Relaxed structures: Cmcm YGe3(010) on F-43m GaAs(100)

2 cells of YGe3(010) on 2 of GaAs(100), with [10-1] along [001]; the film is strained by +2.8% and −0.1% in the plane and −0.7% along its normal. The learned potential PET-MAD placed the film on the substrate, for up to three pairs of terminations. DFT then relaxed up to 6 Å on each side of the interface, with the rest of the substrate held and the rest of the film rigid, and the same atoms of each slab alone.

The interface (16 As, 16 Ga, 24 Ge and 8 Y atoms), relaxed in r2SCAN+rVV10:
64
Lattice="3.9949 3.9949 0 -3.9949 3.9949 0 0 0 56" pbc="T T F"
Ga -3.994 3.994 7.514
As -0.006 2.286 7.609
As -0.003 5.702 7.609
Ga 1.994 1.995 9.117
Ga 1.993 5.991 9.116
As -2 3.992 10.564
As 1.999 3.991 10.563
Ga 0 0 11.972
Ga 0 3.995 11.972
As 0 1.998 13.384
As 0 5.992 13.384
Ga -1.998 1.998 14.797
Ga 1.998 1.998 14.797
As -1.998 3.995 16.209
As 1.997 3.995 16.209
Ga 0 0 17.622
Ga 0 3.995 17.622
As 0 1.998 19.034
As 0 5.992 19.034
Ga -1.998 1.998 20.446
Ga 1.998 1.998 20.446
As -1.998 3.995 21.859
As 1.997 3.995 21.859
Ga 0 0.016 23.275
Ga 0 3.989 23.256
As 0.001 2.017 24.692
As 0.001 5.984 24.651
Ga -1.972 6.004 26.08
Ga 1.973 6.004 26.08
As -2.232 4.015 27.54
As 2.235 4.015 27.54
Ga 0.002 3.53 28.348
Y -2.015 5.914 29.867
Y 2.018 5.914 29.867
Ge 0.002 7.915 30.821
Ge 0.001 3.975 30.858
Ge 0.002 1.932 32.388
Ge 0.002 5.979 32.453
Y -1.988 3.953 33.311
Y 1.993 3.954 33.311
Ge 0.002 3.96 35.557
Ge -1.993 5.955 35.588
Ge 2.002 5.955 35.588
Ge 0.002 7.955 35.557
Ge 0.006 3.957 38.025
Ge 0.006 7.952 38.025
Ge -1.994 5.957 38.056
Ge 2.001 5.957 38.056
Y 0.004 1.96 40.288
Y 0.004 5.955 40.288
Ge -1.993 3.959 41.234
Ge 2.002 3.959 41.234
Ge -1.995 5.959 42.825
Ge 2 5.959 42.825
Y 0.003 3.96 43.774
Y 0.003 7.955 43.774
Ge -2.001 3.952 46.029
Ge 1.994 3.952 46.029
Ge 0.016 1.963 46.059
Ge 0.016 5.958 46.059
Ge 0.002 1.955 48.549
Ge -1.992 3.953 48.529
Ge 2.002 3.953 48.529
Ge 0.002 5.95 48.549

The strained slab of Cmcm YGe3(010) alone (24 Ge and 8 Y atoms), relaxed in r2SCAN+rVV10:
32
Lattice="3.9949 3.9949 0 -3.9949 3.9949 0 0 0 32" pbc="T T F"
Y -1.993 5.964 6.779
Y 2.002 5.964 6.779
Ge 0.005 3.967 7.327
Ge 0.004 7.962 7.327
Ge 0.004 1.969 9.036
Ge 0.004 5.964 9.036
Y -1.993 3.966 9.977
Y 2.002 3.966 9.977
Ge 0.004 3.969 12.194
Ge -1.991 5.963 12.225
Ge 2.004 5.963 12.225
Ge 0.004 7.963 12.194
Ge 0.008 3.965 14.662
Ge -1.992 5.965 14.693
Ge 2.003 5.965 14.693
Ge 0.008 7.96 14.662
Y 0.006 1.968 16.925
Y 0.006 5.963 16.925
Ge -1.991 3.968 17.871
Ge 2.004 3.968 17.871
Ge -1.993 5.967 19.462
Ge 2.002 5.967 19.462
Y 0.005 3.968 20.411
Y 0.005 7.963 20.411
Ge 0.018 1.971 22.696
Ge -1.999 3.96 22.666
Ge 1.996 3.96 22.666
Ge 0.018 5.966 22.696
Ge 0.004 1.963 25.186
Ge -1.99 3.961 25.166
Ge 2.005 3.961 25.166
Ge 0.004 5.958 25.186

The interface (16 As, 16 Ga, 24 Ge and 8 Y atoms), relaxed in r2SCAN+rVV10:
64
Lattice="3.9949 3.9949 0 -3.9949 3.9949 0 0 0 56" pbc="T T F"
As 0.002 5.972 6.852
Ga -1.498 5.989 8.638
Ga 1.494 5.989 8.644
As -1.999 3.994 9.964
As 1.998 3.991 9.965
Ga 0 0.022 11.397
Ga -0.001 3.974 11.396
As 0 1.998 12.812
As 0 5.992 12.812
Ga -1.998 1.998 14.225
Ga 1.998 1.998 14.225
As -1.998 3.995 15.637
As 1.997 3.995 15.637
Ga 0 0 17.049
Ga 0 3.995 17.049
As 0 1.998 18.462
As 0 5.992 18.462
Ga -1.998 1.998 19.874
Ga 1.998 1.998 19.874
As -1.998 3.995 21.287
As 1.997 3.995 21.287
Ga 0 0 22.699
Ga 0 3.995 22.699
As 0.001 2.01 24.073
As 0 5.978 24.147
Ga -1.937 2.014 25.53
Ga 1.938 2.014 25.53
As -2.133 3.999 26.953
As 2.135 4 26.952
Ga 0.001 4.522 27.99
Ga 0.001 7.02 28.515
As 0.003 2.284 29.249
Y -1.98 4.42 30.419
Y 1.985 4.419 30.42
Ge 0.003 6.422 31.261
Ge 0.002 2.439 31.675
Ge 0.004 0.339 32.975
Ge 0.004 4.462 33.07
Y -1.978 2.403 33.954
Y 1.986 2.403 33.953
Ge 0.003 2.397 36.182
Ge -1.992 4.392 36.213
Ge 2.004 4.392 36.213
Ge 0.003 6.392 36.182
Ge 0.007 2.394 38.65
Ge 0.007 6.389 38.65
Ge -1.993 4.394 38.68
Ge 2.002 4.394 38.68
Y 0.006 0.397 40.913
Y 0.006 4.392 40.913
Ge -1.991 2.396 41.859
Ge 2.004 2.396 41.859
Ge -1.994 4.395 43.449
Ge 2.001 4.395 43.449
Y 0.004 2.396 44.398
Y 0.004 6.391 44.398
Ge 0.018 0.4 46.684
Ge -2 2.389 46.653
Ge 1.995 2.389 46.653
Ge 0.018 4.395 46.684
Ge 0.003 0.392 49.174
Ge -1.991 2.39 49.154
Ge 2.004 2.39 49.154
Ge 0.003 4.387 49.174

The interface (16 As, 16 Ga, 24 Ge and 8 Y atoms), relaxed in r2SCAN+rVV10:
64
Lattice="3.9949 3.9949 0 -3.9949 3.9949 0 0 0 56" pbc="T T F"
Ga -3.994 3.994 7.488
As -0.006 2.286 7.583
As -0.003 5.702 7.583
Ga 1.994 1.995 9.091
Ga 1.993 5.991 9.09
As -2 3.992 10.538
As 1.999 3.991 10.537
Ga 0 0 11.946
Ga 0 3.995 11.946
As 0 1.998 13.358
As 0 5.992 13.358
Ga -1.998 1.998 14.771
Ga 1.998 1.998 14.771
As -1.998 3.995 16.183
As 1.997 3.995 16.183
Ga 0 0 17.595
Ga 0 3.995 17.595
As 0 1.998 19.008
As 0 5.992 19.008
Ga -1.998 1.998 20.42
Ga 1.998 1.998 20.42
As -1.998 3.995 21.833
As 1.997 3.995 21.833
Ga 0 3.994 23.223
Ga 0 -0.001 23.263
As -0.001 2.028 24.654
As -0.001 5.961 24.654
Ga -1.998 1.998 26.078
Ga 1.997 1.998 26.078
As -2.195 3.995 27.454
As 2.197 3.995 27.453
Ga 0.001 3.997 28.407
Ge -2.632 3.998 29.926
Ge 2.634 3.998 29.926
Ge 0 2.178 30.143
Ge 0 5.818 30.143
Y -1.997 2.002 32.298
Y 1.998 2.002 32.298
Ge 0 0.004 33.19
Ge 0 3.999 33.193
Ge 0 2.002 34.784
Ge 0 5.997 34.784
Y -1.997 3.998 35.733
Y 1.998 3.998 35.733
Ge 0 0.004 37.965
Ge -1.995 1.999 37.996
Ge 0 3.999 37.965
Ge -1.995 5.994 37.996
Ge -3.991 3.995 40.434
Ge 0.004 3.996 40.434
Ge -1.996 2.001 40.464
Ge 1.999 2.001 40.464
Y 0.002 1.999 42.697
Y 0.002 5.994 42.697
Ge -1.995 3.998 43.642
Ge 2 3.998 43.642
Ge -1.996 2 45.253
Ge 1.999 2 45.253
Y -3.994 3.995 46.096
Y 0.001 3.995 46.096
Ge 0.03 2.005 48.534
Ge -1.997 3.973 48.522
Ge 1.997 3.973 48.522
Ge 0.03 6 48.534

The strained slab of Cmcm YGe3(010) alone (24 Ge and 8 Y atoms), relaxed in r2SCAN+rVV10:
32
Lattice="3.9949 3.9949 0 -3.9949 3.9949 0 0 0 33.6" pbc="T T F"
Ge -1.999 3.332 7.255
Ge 1.997 4.667 7.256
Ge 0.001 0.01 8.624
Ge -0.002 4.003 8.623
Y 1.996 2.007 9.963
Y -1.999 2.005 10.072
Ge -0.002 0.008 11.09
Ge -0.003 4.003 11.09
Ge 0 2.006 12.613
Ge 0 6.001 12.613
Y -1.997 4.002 13.562
Y 1.998 4.002 13.562
Ge -0.001 0.007 15.795
Ge -1.995 2.002 15.826
Ge 2 2.002 15.826
Ge -0.001 4.002 15.795
Ge 0.003 0.004 18.263
Ge -1.996 2.004 18.293
Ge 1.999 2.004 18.293
Ge 0.003 3.999 18.263
Y 0.002 2.002 20.526
Y 0.002 5.997 20.526
Ge -1.995 4.002 21.472
Ge 2 4.002 21.472
Ge -1.996 2.004 23.083
Ge 1.999 2.004 23.083
Y 0.001 0.004 23.925
Y 0.001 3.999 23.925
Ge 0.03 2.009 26.364
Ge -1.998 3.977 26.352
Ge 1.997 3.977 26.352
Ge 0.03 6.004 26.364
